Relaxed surfaces of SrCu9Al4 (I4/mcm)

Miller indices refer to the conventional cell with roughly a = 8.3 Å, c = 11.7 Å. A slab's termination, or an adsorbate's site, needn't be the most stable one. Unless it was free, the lattice is the bulk crystal's, which may come from another functional.

A (001) slab (16 Al, 36 Cu and 4 Sr atoms), relaxed in r2SCAN:
56
Lattice="8.2985 0 0 0 8.2985 0 0 0 27.1229" pbc="T T F"
Sr 0 0 7.843
Cu 5.109 0.865 8.63
Cu 0.865 3.189 8.63
Cu 7.434 5.109 8.63
Cu 3.189 7.434 8.63
Al 2.687 1.564 9.188
Al 6.734 2.687 9.188
Al 1.564 5.612 9.188
Al 5.612 6.734 9.188
Cu 6.608 0.506 10.65
Cu 0.506 1.69 10.65
Cu 4.646 2.46 10.641
Cu 2.46 3.653 10.641
Cu 5.838 4.646 10.641
Cu 3.653 5.838 10.641
Cu 7.792 6.608 10.65
Cu 1.69 7.792 10.65
Cu 4.149 0 10.679
Cu 0 4.149 10.679
Al 2.652 1.505 12.018
Al 6.794 2.652 12.018
Al 1.505 5.646 12.018
Al 5.646 6.794 12.018
Cu 5.112 0.953 12.74
Cu 0.953 3.186 12.74
Cu 7.346 5.112 12.74
Cu 3.186 7.346 12.74
Sr 0 0 13.55
Sr 4.149 4.149 13.573
Cu 3.197 0.963 14.383
Cu 7.336 3.197 14.383
Cu 0.963 5.102 14.383
Cu 5.102 7.336 14.383
Al 5.654 1.497 15.105
Al 1.497 2.645 15.105
Al 6.802 5.654 15.105
Al 2.645 6.802 15.105
Cu 4.149 0 16.444
Cu 0 4.149 16.444
Cu 1.689 0.496 16.482
Cu 7.802 1.689 16.482
Cu 3.643 2.459 16.473
Cu 5.839 3.643 16.473
Cu 2.459 4.655 16.473
Cu 4.655 5.839 16.473
Cu 0.496 6.609 16.482
Cu 6.609 7.802 16.482
Al 5.713 1.462 17.935
Al 1.462 2.585 17.935
Al 6.836 5.713 17.935
Al 2.585 6.836 17.935
Cu 3.285 0.96 18.493
Cu 7.339 3.285 18.493
Cu 0.96 5.014 18.493
Cu 5.014 7.339 18.493
Sr 4.149 4.149 19.28

A (001) slab (16 Al, 36 Cu and 4 Sr atoms), relaxed in r2SCAN with the first 18 atoms held:
56
Lattice="8.2985 0 0 0 8.2985 0 0 0 26.2836" pbc="T T F"
Al 5.653 1.504 12.03
Al 1.504 2.646 12.03
Al 6.795 5.653 12.03
Al 2.646 6.795 12.03
Cu 3.203 0.946 12.722
Cu 7.353 3.203 12.722
Cu 0.946 5.095 12.722
Cu 5.095 7.353 12.722
Sr 0 0 13.561
Sr 4.149 4.149 13.561
Cu 5.095 0.946 14.401
Cu 0.946 3.203 14.401
Cu 7.353 5.095 14.401
Cu 3.203 7.353 14.401
Al 2.646 1.504 15.093
Al 6.795 2.646 15.093
Al 1.504 5.653 15.093
Al 5.653 6.795 15.093
Sr 0 0 7.836
Sr 4.149 4.149 7.836
Cu 3.218 0.931 8.611
Cu 7.367 3.218 8.611
Cu 0.931 5.08 8.611
Cu 5.08 7.367 8.611
Al 5.65 1.501 9.207
Al 1.501 2.649 9.207
Al 6.798 5.65 9.207
Al 2.649 6.798 9.207
Cu 1.692 0.497 10.65
Cu 7.801 1.692 10.65
Cu 3.652 2.458 10.65
Cu 5.841 3.652 10.65
Cu 2.458 4.646 10.65
Cu 4.646 5.841 10.65
Cu 0.497 6.607 10.65
Cu 6.607 7.801 10.65
Cu 4.149 0 10.662
Cu 0 4.149 10.662
Cu 4.149 0 16.455
Cu 6.616 0.498 16.483
Cu 0.498 1.682 16.483
Cu 4.647 2.467 16.483
Cu 2.467 3.651 16.483
Cu 0 4.149 16.455
Cu 5.831 4.647 16.483
Cu 3.651 5.831 16.483
Cu 7.8 6.616 16.483
Cu 1.682 7.8 16.483
Al 2.631 1.519 17.891
Al 6.78 2.631 17.891
Al 1.519 5.668 17.891
Al 5.668 6.78 17.891
Cu 5.056 0.907 18.476
Cu 0.907 3.242 18.476
Cu 7.391 5.056 18.476
Cu 3.242 7.391 18.476

A (110) slab (16 Al, 36 Cu and 4 Sr atoms), relaxed in r2SCAN:
56
Lattice="8.2939 0 0 -0.0091 8.2939 0 0 0 27.1358" pbc="T T F"
Sr 2.071 2.073 7.814
Al 5.3 1.081 8.598
Al 7.136 3.066 8.598
Cu 2.988 5.262 8.686
Cu 1.145 7.179 8.686
Cu 7.71 0.634 9.302
Cu 4.726 3.513 9.302
Cu 0.595 4.711 9.279
Cu 3.538 7.73 9.279
Al 4.638 5.741 10.559
Al 7.789 6.7 10.559
Al 1.555 0.423 10.664
Cu 3.777 1.542 10.666
Cu 6.218 2.073 10.734
Cu 0.365 2.605 10.666
Al 2.587 3.724 10.664
Cu 6.748 4.478 10.663
Cu 2.067 6.22 10.671
Cu 5.679 7.963 10.663
Cu 7.696 0.579 12.037
Cu 4.74 3.568 12.037
Cu 0.586 4.752 11.954
Cu 3.547 7.689 11.954
Cu 3.047 5.247 12.709
Cu 1.086 7.193 12.709
Al 5.206 1.074 12.796
Al 7.23 3.073 12.796
Sr 6.214 6.22 13.549
Sr 2.071 2.073 13.587
Al 1.055 5.22 14.34
Al 3.079 7.22 14.34
Cu 7.199 1.101 14.427
Cu 5.238 3.046 14.427
Cu 3.545 4.726 15.099
Cu 0.589 7.715 15.099
Cu 4.738 0.605 15.182
Cu 7.699 3.542 15.182
Cu 2.067 6.22 16.402
Cu 2.605 0.331 16.473
Cu 6.218 2.073 16.465
Cu 1.537 3.816 16.473
Al 5.698 4.57 16.472
Cu 7.92 5.689 16.47
Cu 4.508 6.752 16.47
Al 6.729 7.871 16.472
Al 0.496 1.594 16.577
Al 3.647 2.553 16.577
Cu 3.559 4.781 17.834
Cu 0.575 7.659 17.834
Cu 4.747 0.564 17.857
Cu 7.689 3.583 17.857
Cu 7.14 1.115 18.45
Cu 5.297 3.032 18.45
Al 1.149 5.228 18.538
Al 2.985 7.213 18.538
Sr 6.214 6.22 19.322

A (101) slab (16 Al, 36 Cu and 4 Sr atoms), relaxed in r2SCAN with the first 21 atoms held:
56
Lattice="8.2985 0 0 4.1492 7.1814 0 0 0 28.6594" pbc="T T F"
Cu 9.244 4.917 12.344
Cu 1.704 0.28 12.37
Al 5.653 2 12.361
Cu 8.298 7.171 12.78
Cu 3.203 2.243 13.216
Al 6.795 5.16 13.199
Cu 10.743 6.881 13.19
Al 2.646 4.5 14.131
Cu 5.095 3.613 14.186
Cu 4.652 6.186 14.171
Sr 8.298 2.382 14.473
Al 2.646 0.263 14.816
Cu 5.095 1.15 14.76
Cu 8.801 5.758 14.775
Cu 3.203 2.52 15.73
Al 10.944 6.784 15.748
Cu 6.594 5.064 15.757
Cu 4.149 4.774 16.166
Al 5.653 2.763 16.585
Cu 10.003 4.483 16.576
Cu 5.095 7.027 16.603
Sr 4.195 0.172 7.848
Al 10.975 5.026 8.222
Cu 5.062 5.816 8.288
Cu 4.584 3.421 8.436
Cu 7.38 0.086 9.008
Al 6.829 4.306 8.977
Cu 2.408 2.728 9.1
Cu 8.304 2.352 9.223
Al 1.486 0.44 9.822
Cu 5.959 2.034 9.841
Cu 9.169 4.612 9.791
Cu 3.676 1.413 10.765
Cu 7.33 6.021 10.77
Al 9.798 6.863 10.754
Sr 4.17 4.805 11.206
Cu 7.797 0.992 11.393
Al 9.769 2.658 11.448
Cu 7.366 3.544 11.372
Cu 7.375 1.232 17.534
Al 1.48 2.128 17.465
Cu 7.797 3.778 17.535
Sr 8.323 7.122 17.743
Cu 3.693 3.331 18.206
Cu 11.455 5.929 18.161
Al 5.593 5.085 18.284
Cu 0.844 0.178 19.09
Cu 5.973 2.735 19.069
Al 9.862 4.324 19.176
Cu 8.314 2.409 19.672
Cu 2.38 2 19.8
Al 6.825 0.467 19.92
Cu 7.444 4.653 19.88
Cu 4.563 1.379 20.438
Cu 9.158 6.193 20.601
Al 6.767 6.872 20.607

A (100) slab (24 Al, 54 Cu and 6 Sr atoms), relaxed in r2SCAN:
84
Lattice="8.2985 0 0 0 11.7229 0 0 0 27.8477" pbc="T T F"
Cu 4.101 5.873 7.806
Sr 8.262 8.792 7.811
Cu 6.462 5.914 8.444
Cu 1.841 11.676 8.469
Cu 5.053 7.977 8.736
Cu 4.997 3.796 8.776
Cu 3.233 9.605 8.829
Cu 3.294 2.07 8.855
Al 2.552 4.458 9.125
Al 5.695 1.417 9.213
Al 2.622 7.227 9.182
Al 5.617 10.369 9.188
Cu 0.497 5.897 9.435
Cu 7.739 11.686 9.41
Cu 3.681 11.716 10.119
Cu 4.649 5.867 10.223
Al 1.427 1.461 10.324
Al 6.878 4.385 10.318
Al 6.829 7.29 10.411
Al 1.469 10.299 10.406
Cu 7.349 2.066 10.932
Cu 0.973 3.795 10.906
Cu 0.965 7.946 10.91
Cu 7.333 9.64 10.921
Cu 2.462 5.856 11.359
Cu 5.828 11.721 11.388
Cu 0.004 0.003 11.845
Sr 4.156 2.933 11.841
Cu 0.01 5.853 11.876
Sr 4.161 8.791 11.857
Cu 2.458 0.006 12.332
Cu 5.879 5.851 12.357
Cu 0.962 2.095 12.783
Cu 7.372 3.758 12.79
Cu 7.372 7.959 12.816
Cu 0.956 9.627 12.808
Al 6.805 1.404 13.376
Al 1.524 4.449 13.366
Al 1.52 7.259 13.355
Al 6.81 10.327 13.367
Cu 3.668 5.853 13.545
Cu 4.656 0.005 13.577
Cu 0.506 0.005 14.271
Cu 7.817 5.853 14.303
Al 2.656 1.404 14.472
Al 5.674 4.449 14.481
Al 5.669 7.259 14.493
Al 2.661 10.327 14.48
Cu 3.222 7.959 15.031
Cu 5.105 9.627 15.04
Cu 5.111 2.095 15.064
Cu 3.223 3.758 15.057
Cu 6.607 0.006 15.516
Cu 1.73 5.851 15.491
Cu 4.153 0.003 16.002
Sr 0.006 2.933 16.007
Cu 4.159 5.853 15.972
Sr 0.012 8.791 15.991
Cu 6.612 5.856 16.489
Cu 1.679 11.721 16.46
Cu 3.2 2.066 16.915
Cu 5.122 3.795 16.942
Cu 5.114 7.946 16.937
Cu 3.184 9.64 16.927
Al 2.68 7.29 17.436
Al 5.618 10.299 17.442
Al 5.577 1.461 17.524
Al 2.728 4.385 17.53
Cu 0.5 5.867 17.624
Cu 7.83 11.716 17.729
Cu 4.646 5.897 18.413
Cu 3.59 11.686 18.438
Al 1.545 1.417 18.635
Al 6.701 4.458 18.723
Al 6.771 7.227 18.666
Al 1.468 10.369 18.66
Cu 7.443 2.07 18.992
Cu 7.382 9.605 19.019
Cu 0.848 3.796 19.072
Cu 0.903 7.977 19.112
Cu 2.313 5.914 19.404
Cu 5.99 11.676 19.379
Cu 8.25 5.873 20.041
Sr 4.112 8.792 20.037

A (102) slab (40 Al, 90 Cu and 10 Sr atoms), relaxed in r2SCAN:
140
Lattice="8.2985 0 0 0 20.3196 0 0 0 27.3004" pbc="T T F"
Cu 3.314 4.715 7.958
Cu 4.984 14.874 7.958
Cu 0.445 8.109 8.362
Cu 7.853 18.269 8.362
Al 5.733 4.788 8.615
Al 2.565 14.948 8.615
Cu 4.193 6.793 8.737
Al 6.856 9.675 8.738
Cu 4.105 16.953 8.737
Al 1.443 19.835 8.738
Cu 6.577 7.218 8.763
Cu 1.721 17.378 8.763
Cu 7.353 0.322 8.874
Sr 4.191 1.734 8.855
Cu 0.946 10.482 8.874
Sr 4.108 11.894 8.855
Cu 7.308 2.897 9.066
Al 2.669 8.736 9.141
Cu 0.99 13.057 9.066
Al 5.629 18.896 9.141
Al 1.437 3.803 9.221
Cu 1.806 6.308 9.219
Al 6.861 13.963 9.221
Cu 6.493 16.468 9.219
Cu 7.852 5.416 9.812
Cu 0.446 15.576 9.812
Cu 0.936 1.485 9.991
Cu 5.004 8.744 9.979
Cu 7.363 11.645 9.991
Cu 3.294 18.904 9.979
Cu 3.667 4.778 10.369
Cu 4.631 14.938 10.369
Al 5.647 6.345 10.91
Al 2.652 16.504 10.91
Al 6.801 1.353 11.03
Cu 5.845 3.797 11.006
Al 1.497 11.513 11.03
Cu 2.453 13.957 11.006
Cu 3.22 7.184 11.129
Cu 5.079 17.344 11.129
Cu 0.003 3.401 11.256
Cu 8.295 13.561 11.256
Sr 0.037 8.449 11.402
Cu 3.184 9.715 11.392
Sr 8.262 18.608 11.402
Cu 5.115 19.875 11.392
Cu 2.439 2.948 11.533
Cu 5.86 13.108 11.533
Al 2.635 0.406 11.582
Al 1.51 5.397 11.574
Al 5.664 10.566 11.582
Al 6.789 15.556 11.574
Cu 4.646 1.972 12.233
Cu 3.652 12.132 12.233
Cu 7.367 5.36 12.415
Cu 0.931 15.52 12.415
Cu 5.101 8.182 12.467
Cu 3.198 18.341 12.467
Cu 0.518 1.398 12.642
Cu 7.781 11.558 12.642
Al 6.788 2.967 13.269
Al 1.51 13.126 13.269
Cu 6.597 0.395 13.387
Al 2.669 8.113 13.399
Cu 1.701 10.555 13.387
Al 5.629 18.273 13.399
Cu 0.956 3.8 13.513
Cu 7.343 13.96 13.513
Sr 4.145 5.065 13.65
Cu 4.149 10.145 13.65
Sr 4.154 15.225 13.65
Cu 4.149 20.305 13.65
Cu 0.956 6.33 13.787
Cu 7.343 16.49 13.787
Al 2.669 2.017 13.901
Cu 6.597 9.735 13.914
Al 5.629 12.176 13.901
Cu 1.701 19.895 13.914
Al 6.788 7.163 14.031
Al 1.51 17.323 14.031
Cu 0.518 8.732 14.658
Cu 7.781 18.892 14.658
Cu 5.101 1.948 14.833
Cu 3.198 12.108 14.833
Cu 7.367 4.77 14.885
Cu 0.931 14.93 14.885
Cu 4.646 8.158 15.067
Cu 3.652 18.318 15.067
Al 1.51 4.733 15.726
Al 2.635 9.724 15.719
Al 6.789 14.893 15.726
Al 5.664 19.884 15.719
Cu 2.439 7.182 15.767
Cu 5.86 17.342 15.767
Cu 3.184 0.415 15.909
Sr 0.037 1.681 15.899
Cu 5.115 10.575 15.909
Sr 8.262 11.841 15.899
Cu 0.003 6.729 16.045
Cu 8.295 16.889 16.045
Cu 3.22 2.946 16.172
Cu 5.079 13.106 16.172
Cu 5.845 6.333 16.294
Al 6.801 8.777 16.27
Cu 2.453 16.493 16.294
Al 1.497 18.937 16.27
Al 5.647 3.785 16.39
Al 2.652 13.945 16.39
Cu 3.667 5.352 16.931
Cu 4.631 15.511 16.931
Cu 5.004 1.386 17.321
Cu 0.936 8.645 17.309
Cu 3.294 11.546 17.321
Cu 7.363 18.805 17.309
Cu 7.852 4.714 17.488
Cu 0.446 14.873 17.488
Cu 1.806 3.822 18.082
Al 1.437 6.327 18.079
Cu 6.493 13.982 18.082
Al 6.861 16.487 18.079
Al 2.669 1.394 18.16
Cu 7.308 7.233 18.234
Al 5.629 11.554 18.16
Cu 0.99 17.393 18.234
Sr 4.191 8.396 18.445
Cu 7.353 9.808 18.426
Sr 4.108 18.556 18.445
Cu 0.946 19.968 18.426
Cu 6.577 2.912 18.537
Cu 1.721 13.072 18.537
Al 6.856 0.455 18.563
Cu 4.193 3.337 18.564
Al 1.443 10.615 18.563
Cu 4.105 13.497 18.564
Al 5.733 5.342 18.686
Al 2.565 15.501 18.686
Cu 0.445 2.021 18.938
Cu 7.853 12.181 18.938
Cu 3.314 5.415 19.343
Cu 4.984 15.575 19.343

A (310) slab (32 Al, 72 Cu and 8 Sr atoms), relaxed in r2SCAN with the first 44 atoms held:
112
Lattice="11.7229 0 0 -5.8615 13.1211 0 0 0 25.7299" pbc="T T F"
Cu 5.861 1.166 10.917
Cu 5.861 7.81 11.084
Cu -2.091 10.613 11.219
Cu 2.091 10.613 11.219
Al 4.462 5.61 11.343
Al 7.261 5.61 11.343
Al 4.462 9.907 11.572
Al 7.261 9.907 11.572
Cu -3.77 12.407 11.817
Cu 3.77 12.407 11.817
Cu 0 0.849 11.871
Sr 2.931 2.624 11.933
Sr 8.792 2.624 11.933
Cu 0 4.4 11.995
Cu -2.091 5.962 12.049
Cu 2.091 5.962 12.049
Al -1.399 8.463 12.294
Al 1.399 8.463 12.294
Al -1.399 12.76 12.523
Al 1.399 12.76 12.523
Cu 3.77 7.757 12.647
Cu 7.953 7.757 12.647
Cu 0 10.559 12.781
Cu 5.861 4.082 12.948
Cu 5.861 11.512 13.099
Cu 0 6.561 13.245
Cu 5.861 6.561 13.245
Cu 5.861 1.609 13.391
Cu 5.861 9.039 13.542
Cu 0 2.562 13.709
Cu 3.77 5.364 13.843
Cu 7.953 5.364 13.843
Al 1.399 0.361 13.967
Al 10.324 0.361 13.967
Al -1.399 4.659 14.196
Al 1.399 4.659 14.196
Cu -2.091 7.159 14.441
Cu 2.091 7.159 14.441
Cu 0 8.721 14.495
Sr -2.931 10.497 14.557
Sr 2.931 10.497 14.557
Cu 0 12.273 14.62
Cu 3.77 0.714 14.673
Cu 7.953 0.714 14.673
Cu 0 1.558 7.966
Cu 5.861 3.829 8.055
Cu 0 4.06 8.084
Cu 0 8.894 8.115
Cu 5.861 12.143 8.29
Cu 0 6.49 8.478
Cu 0 13.084 8.595
Cu 2.064 2.812 8.718
Cu 9.659 2.812 8.718
Al -1.382 10.925 8.713
Al 1.382 10.925 8.713
Al 4.432 1.993 8.876
Al 7.291 1.993 8.876
Cu 3.799 4.45 9.227
Cu 7.924 4.45 9.227
Sr -3.03 7.868 9.159
Sr 3.03 7.868 9.159
Cu 5.861 5.907 9.36
Cu -3.766 11.173 9.414
Cu 3.766 11.173 9.414
Cu 5.861 9.752 9.452
Al 1.481 0.572 9.645
Al 10.242 0.572 9.645
Al -1.449 4.927 9.902
Al 1.449 4.927 9.902
Cu -2.081 13.002 10.022
Cu 2.081 13.002 10.022
Cu 0 2.699 10.208
Cu 0 9.354 10.414
Cu 5.861 3.583 10.533
Cu 5.861 11.847 10.649
Cu 0 11.801 10.667
Cu 0 6.877 10.816
Al 4.432 3.202 14.876
Al 7.291 3.202 14.876
Al 4.43 7.494 15.085
Al 7.292 7.494 15.085
Cu 2.071 2.502 15.24
Cu 9.652 2.502 15.24
Cu 5.861 5.318 15.414
Cu 5.861 11.895 15.533
Cu 0 1.226 15.819
Cu 0 6.286 15.761
Cu 5.861 1.283 15.987
Cu 5.861 9.459 16.046
Cu 0 3.752 16.163
Cu 0 10.439 16.405
Cu 2.12 0.021 16.511
Cu 9.603 0.021 16.511
Al -1.354 8.252 16.605
Al 1.354 8.252 16.605
Al -1.378 12.558 16.803
Al 1.378 12.558 16.803
Cu 3.727 1.938 17.005
Cu 7.996 1.938 17.005
Cu 5.861 3.449 16.956
Cu 5.861 7.193 17.058
Sr 2.916 5.25 17.196
Sr 8.807 5.25 17.196
Cu -3.771 8.618 17.162
Cu 3.771 8.618 17.162
Cu -2.187 10.396 17.546
Cu 2.187 10.396 17.546
Al -4.542 11.009 17.606
Al 4.542 11.009 17.606
Al 1.342 2.151 17.712
Al 10.381 2.151 17.712
Cu 5.861 13.087 17.926

A (112) slab (24 Al, 54 Cu and 6 Sr atoms), relaxed in r2SCAN with the first 32 atoms held:
84
Lattice="8.2939 0 0 0 11.7358 0 0 0 27.8409" pbc="T T F"
Sr 2.08 0 11.847
Cu 6.227 2.934 11.847
Sr 2.08 5.868 11.847
Cu 6.227 8.802 11.847
Cu 3.803 2.934 12.381
Al 0.427 8.802 12.36
Al 5.238 0.807 12.837
Al 5.238 5.06 12.837
Cu 7.199 6.718 12.818
Cu 7.199 10.886 12.818
Cu 7.702 1.56 13.32
Cu 7.702 4.308 13.32
Cu 4.749 7.464 13.327
Cu 4.749 10.139 13.327
Al 1.569 2.934 13.501
Cu 2.617 8.802 13.569
Cu 5.696 2.934 14.272
Al 6.743 8.802 14.34
Cu 3.563 1.596 14.514
Cu 3.563 4.272 14.514
Cu 0.61 7.428 14.521
Cu 0.61 10.176 14.521
Cu 1.113 0.85 15.023
Cu 1.113 5.018 15.023
Al 3.074 6.675 15.004
Al 3.074 10.928 15.004
Al 7.885 2.934 15.481
Cu 4.509 8.802 15.46
Sr 6.232 0 15.994
Cu 2.085 2.934 15.994
Sr 6.232 5.868 15.994
Cu 2.085 8.802 15.994
Sr 6.147 5.889 7.811
Cu 2.081 8.842 7.761
Al 4.54 2.906 8.392
Cu 8.034 8.749 8.373
Al 1.187 6.675 8.63
Al 1.089 10.946 8.719
Cu 3.052 5.046 8.849
Cu 3.01 0.842 8.89
Cu 0.681 1.639 9.216
Cu 0.658 4.305 9.21
Cu 3.563 7.491 9.174
Cu 3.507 10.163 9.246
Al 5.708 8.865 9.327
Cu 6.818 2.973 9.428
Al 2.581 2.964 10.192
Cu 1.559 8.788 10.18
Cu 4.761 1.534 10.417
Cu 4.768 4.344 10.425
Cu 7.716 7.419 10.379
Cu 7.707 10.149 10.381
Al 7.193 0.793 10.763
Al 7.215 5.058 10.869
Cu 5.253 6.732 10.863
Cu 5.243 10.881 10.869
Cu 0.355 2.933 11.309
Al 3.754 8.792 11.364
Al 4.589 2.937 16.471
Cu 7.969 8.799 16.533
Cu 3.064 0.845 16.962
Cu 3.056 5.01 16.972
Al 1.097 6.684 16.976
Al 1.115 10.931 17.095
Cu 0.622 1.592 17.441
Cu 0.594 4.316 17.445
Cu 3.555 7.4 17.436
Cu 3.57 10.201 17.442
Al 5.729 8.766 17.593
Cu 6.757 2.922 17.781
Cu 1.546 8.752 18.431
Cu 4.861 1.527 18.546
Al 2.656 2.868 18.493
Cu 4.8 4.245 18.61
Cu 7.699 7.426 18.672
Cu 7.683 10.042 18.675
Al 7.268 0.756 19.04
Cu 5.285 6.656 19.039
Cu 5.36 10.874 19.024
Al 7.143 5.021 19.164
Cu 0.301 2.971 19.428
Al 3.777 8.844 19.504
Sr 2.156 5.854 20.019
Cu 6.136 8.728 20.062

A (211) slab (24 Al, 54 Cu and 6 Sr atoms), relaxed in r2SCAN with the first 31 atoms held:
84
Lattice="8.2939 0 0 -4.1606 13.7553 0 0 0 25.8355" pbc="T T F"
Sr 6.223 3.131 11.059
Al 2.582 9.629 11.238
Cu -0.601 6.215 11.33
Cu 1.104 4.372 11.414
Cu 1.095 13.651 11.645
Cu 0.349 8.617 11.716
Cu 3.554 5.15 11.872
Cu -2.076 8.133 11.944
Cu 0.589 11.116 12.016
Cu 3.048 2.616 12.242
Cu 3.794 7.65 12.172
Cu 3.038 11.895 12.474
Al 1.56 6.637 12.649
Cu 4.744 10.051 12.558
Sr -2.08 13.136 12.828
Cu 5.686 5.94 12.978
Al 7.216 0.62 13.136
Cu 0.598 2.474 13.134
Al -1.087 9.936 13.445
Al -0.418 4.847 13.494
Cu 4.753 1.378 13.611
Cu 2.076 4.383 13.713
Cu -0.601 7.387 13.814
Al 4.569 3.919 13.932
Al 1.078 12.585 13.981
Cu 3.554 6.292 14.291
Al 5.229 8.145 14.289
Cu 6.759 2.825 14.447
Sr 2.071 9.385 14.597
Al 2.591 2.128 14.776
Cu 3.541 12.469 14.868
Al 6.742 3.381 7.875
Cu 3.595 0.07 8.017
Cu 1.115 11.945 8.047
Cu 4.502 2.433 8.29
Cu 5.341 7.239 8.315
Cu 2.075 2.002 8.363
Cu 3.538 12.706 8.446
Cu 4.839 4.822 8.588
Cu -0.279 1.445 8.684
Cu 3.021 10.215 8.823
Al 5.782 0.459 9.021
Cu -1.135 5.637 8.966
Cu 0.536 3.804 9.103
Sr 2.038 6.876 9.159
Cu -2.624 13.556 9.396
Al -1.056 8.157 9.584
Cu 0.628 9.977 9.6
Al 3.032 3.723 9.885
Al -0.516 12.291 9.957
Cu 4.739 8.894 10.063
Cu 2.062 11.92 10.225
Cu 3.563 1.141 10.302
Al 4.679 11.443 10.33
Al 5.195 6.334 10.518
Cu 7.726 0.045 10.772
Al 1.117 1.896 10.773
Cu -1.532 10.29 10.921
Cu -3.023 10.647 14.938
Cu 1.094 6.157 15.11
Cu 0.382 1.096 15.242
Cu 6.209 0.586 15.421
Cu -0.602 11.406 15.394
Cu 0.583 3.599 15.598
Cu 3.771 0.161 15.683
Cu -1.184 8.885 15.8
Cu 3.087 4.421 16.025
Cu 4.782 2.534 16.091
Al -2.588 12.86 16.241
Sr 6.223 5.68 16.465
Cu 4.691 8.779 16.631
Cu 1.599 12.08 16.567
Al 3.062 6.886 16.682
Al 7.186 2.358 16.952
Cu 0.633 7.651 16.988
Al 3.807 11.141 17.096
Cu 3.55 13.648 17.25
Cu -2.109 10.629 17.332
Al 1.156 5.184 17.392
Al 0.282 10.117 17.435
Cu 2.493 9.14 17.613
Al 5.318 0.578 17.742
Cu -0.549 12.519 17.706
Sr 2.148 1.907 18.045

A (114) slab (32 Al, 72 Cu and 8 Sr atoms), relaxed in r2SCAN with the first 44 atoms held:
112
Lattice="11.7358 0 0 5.8679 13.1182 0 0 0 25.7693" pbc="T T F"
Al 14.67 13.01 10.925
Al 8.802 6.509 11.043
Cu 5.018 9.253 11.237
Cu 12.586 9.253 11.237
Cu 7.464 4.298 11.374
Cu 10.139 4.298 11.374
Cu 7.428 8.617 11.555
Cu 10.176 8.617 11.555
Sr 5.868 1.298 11.934
Sr 11.736 1.298 11.934
Al 6.675 11.107 11.875
Al 10.928 11.107 11.875
Cu 8.802 12.613 11.897
Cu 2.934 3.101 11.972
Al 5.06 4.607 11.994
Al 12.543 4.607 11.994
Cu 4.308 7.097 12.314
Cu 13.296 7.097 12.314
Cu 13.332 11.416 12.495
Cu 16.007 11.416 12.495
Cu 6.718 6.461 12.632
Cu 10.886 6.461 12.632
Al 14.67 9.205 12.826
Al 8.802 2.705 12.944
Cu 8.802 10.22 13.092
Cu 2.934 5.232 13.245
Cu 8.802 5.232 13.245
Cu 8.802 0.245 13.399
Al 8.802 7.76 13.547
Al 2.934 1.26 13.665
Cu 6.718 4.003 13.859
Cu 10.886 4.003 13.859
Cu 7.464 12.166 13.996
Cu 10.139 12.166 13.996
Cu 1.56 3.368 14.177
Cu 4.308 3.368 14.177
Al 5.06 5.857 14.497
Al 12.543 5.857 14.497
Cu 14.67 7.363 14.519
Sr 5.868 9.167 14.556
Sr 11.736 9.167 14.556
Cu 14.67 10.97 14.594
Al 12.543 12.476 14.616
Al 16.796 12.476 14.616
Al 2.934 0.137 7.864
Cu 2.934 2.595 8.019
Cu 14.67 7.522 8.025
Cu 8.802 2.605 8.051
Cu 8.802 10.781 8.274
Al 2.934 5.118 8.361
Al 14.67 11.782 8.491
Cu 0.842 1.401 8.8
Cu 5.026 1.401 8.8
Cu 13.394 9.541 8.793
Cu 15.945 9.541 8.793
Cu 7.433 0.778 9.009
Cu 10.171 0.778 9.009
Al 6.685 3.22 9.223
Al 10.919 3.22 9.223
Sr 5.935 6.603 9.232
Sr 11.669 6.603 9.232
Cu 8.802 4.675 9.33
Al 6.653 9.9 9.331
Al 10.95 9.9 9.331
Cu 8.802 8.442 9.38
Cu 7.395 12.358 9.733
Cu 10.209 12.358 9.733
Cu 4.31 3.592 9.814
Cu 13.294 3.592 9.814
Cu 12.58 11.731 9.991
Cu 16.76 11.731 9.991
Al 2.934 1.381 10.264
Al 14.67 7.943 10.38
Cu 8.802 2.338 10.501
Cu 8.802 10.5 10.655
Cu 14.67 10.494 10.663
Cu 2.934 5.488 10.805
Cu 7.416 1.832 14.896
Cu 10.188 1.832 14.896
Cu 7.444 6.169 15.09
Cu 10.16 6.169 15.09
Cu 0.851 1.216 15.208
Cu 5.017 1.216 15.208
Al 8.802 3.964 15.439
Al 8.802 10.554 15.502
Cu 2.934 5.006 15.752
Cu 8.802 13.056 15.814
Cu 14.67 13.092 15.978
Cu 8.802 8.069 16.07
Al 2.934 2.519 16.176
Al 14.67 9.119 16.404
Cu 6.671 11.787 16.543
Cu 10.933 11.787 16.543
Cu 4.273 6.969 16.611
Cu 13.331 6.969 16.611
Cu 13.315 11.213 16.699
Cu 16.025 11.213 16.699
Cu 8.802 2.112 17.028
Al 6.666 0.584 17.1
Al 10.937 0.584 17.1
Cu 8.802 5.784 17.13
Sr 5.852 3.895 17.178
Sr 11.752 3.895 17.178
Al 6.717 7.216 17.222
Al 10.887 7.216 17.222
Cu 5.187 9.118 17.482
Cu 12.417 9.118 17.482
Cu 7.533 9.657 17.457
Cu 10.071 9.657 17.457
Cu 1.62 0.864 17.617
Cu 4.247 0.864 17.617
Al 8.802 11.811 17.989
